Relaxed crystal structures

RbSb3Se5 (P21/c), relaxed in r2SCAN+rVV10:
{"group": "P2_1/c", "cell": {"a": 8.76, "b": 12.968, "c": 12.227, "beta": 128.83}, "sites": [["Rb", "4e", 0.1807, 0.2488, 0.2977], ["Sb", "4e", 0.2386, 0.5982, 0.1212], ["Sb", "4e", 0.3135, 0.5394, 0.8201], ["Sb", "4e", 0.3616, 0.558, 0.5402], ["Se", "4e", 0.0962, 0.5145, 0.2821], ["Se", "4e", 0.1323, 0.6397, 0.5861], ["Se", "4e", 0.3217, 0.0898, 0.5992], ["Se", "4e", 0.3201, 0.6903, 0.9607], ["Se", "4e", 0.4039, 0.1286, 0.1456]]}

NaBi3S5 (C2/m), relaxed in r2SCAN+rVV10:
{"group": "C2/m", "cell": {"a": 13.449, "b": 4.015, "c": 16.732, "beta": 95.26}, "sites": [["Na", "2a", 0, 0, 0], ["Na", "2d", 0, 0.5, 0.5], ["Bi", "4i", 0.2433, 0.5, 0.1103], ["Bi", "4i", 0.4831, 0, 0.2164], ["Bi", "4i", 0.2223, 0, 0.392], ["S", "4i", 0.3636, 0, 0.0526], ["S", "4i", 0.1108, 0, 0.155], ["S", "4i", 0.3538, 0.5, 0.2558], ["S", "4i", 0.0815, 0.5, 0.3585], ["S", "4i", 0.1517, 0, 0.5315]]}

NaBi3S5 (P-1), relaxed in r2SCAN+rVV10:
{"group": "P-1", "cell": {"a": 7.014, "b": 8.086, "c": 9.09, "alpha": 102.87, "beta": 98.02, "gamma": 107.15}, "sites": [["Na", "2i", 0.1989, 0.4038, 0.4047], ["Bi", "1a", 0, 0, 0], ["Bi", "1c", 0, 0.5, 0], ["Bi", "2i", 0.608, 0.698, 0.2064], ["Bi", "2i", 0.7957, 0.1046, 0.6077], ["S", "2i", 0.2891, 0.3491, 0.1031], ["S", "2i", 0.9045, 0.0388, 0.2936], ["S", "2i", 0.5089, 0.7497, 0.4841], ["S", "2i", 0.1035, 0.4436, 0.7059], ["S", "2i", 0.7072, 0.1459, 0.8894]]}

NaBi3S5 (P-1), relaxed in HSEsol:
{"group": "P-1", "cell": {"a": 7.001, "b": 8.071, "c": 9.089, "alpha": 103.13, "beta": 98.41, "gamma": 107.1}, "sites": [["Na", "2i", 0.2008, 0.4049, 0.4057], ["Bi", "1a", 0, 0, 0], ["Bi", "1c", 0, 0.5, 0], ["Bi", "2i", 0.6078, 0.6972, 0.2055], ["Bi", "2i", 0.7982, 0.1052, 0.608], ["S", "2i", 0.2846, 0.3489, 0.1027], ["S", "2i", 0.9056, 0.0336, 0.2925], ["S", "2i", 0.5137, 0.7522, 0.4795], ["S", "2i", 0.1053, 0.4426, 0.7093], ["S", "2i", 0.7112, 0.1463, 0.8849]]}

NaBi3S5 (C2/m), relaxed in r2SCAN+rVV10:
{"group": "C2/m", "cell": {"a": 6.978, "b": 20.294, "c": 7.008, "beta": 109.1}, "sites": [["Na", "4g", 0, 0.2011, 0], ["Bi", "2a", 0, 0, 0], ["Bi", "2d", 0, 0.5, 0.5], ["Bi", "4h", 0, 0.0987, 0.5], ["Bi", "4h", 0, 0.2944, 0.5], ["S", "4i", 0.7581, 0, 0.2582], ["S", "8j", 0.7602, 0.2038, 0.2632], ["S", "8j", 0.7454, 0.4039, 0.2507]]}

LiBi3S5 (P-1), relaxed in r2SCAN+rVV10:
{"group": "P-1", "cell": {"a": 6.969, "b": 7.941, "c": 8.885, "alpha": 101.54, "beta": 98.14, "gamma": 107.46}, "sites": [["Li", "2i", 0.2198, 0.4066, 0.4033], ["Bi", "1a", 0, 0, 0], ["Bi", "1c", 0, 0.5, 0], ["Bi", "2i", 0.6081, 0.6935, 0.212], ["Bi", "2i", 0.7956, 0.1087, 0.6046], ["S", "2i", 0.2895, 0.3502, 0.1137], ["S", "2i", 0.9117, 0.0439, 0.2982], ["S", "2i", 0.5081, 0.7338, 0.4898], ["S", "2i", 0.0965, 0.4473, 0.6943], ["S", "2i", 0.7017, 0.1456, 0.892]]}

NaBi3S5 (C2/c), relaxed in r2SCAN+rVV10:
{"group": "C2/c", "cell": {"a": 13.417, "b": 20.295, "c": 6.967, "beta": 100.15}, "sites": [["Na", "4e", 0, 0.352, 0.25], ["Na", "4e", 0, 0.5496, 0.25], ["Bi", "4e", 0, 0.1528, 0.25], ["Bi", "4d", 0.25, 0.25, 0.5], ["Bi", "8f", 0.2467, 0.1473, 0.0037], ["Bi", "8f", 0.2549, 0.5532, 0.0029], ["S", "8f", 0.1238, 0.9435, 0.6234], ["S", "8f", 0.1258, 0.151, 0.6188], ["S", "8f", 0.1349, 0.3546, 0.6258], ["S", "8f", 0.1328, 0.5508, 0.6258], ["S", "8f", 0.125, 0.7505, 0.6298]]}
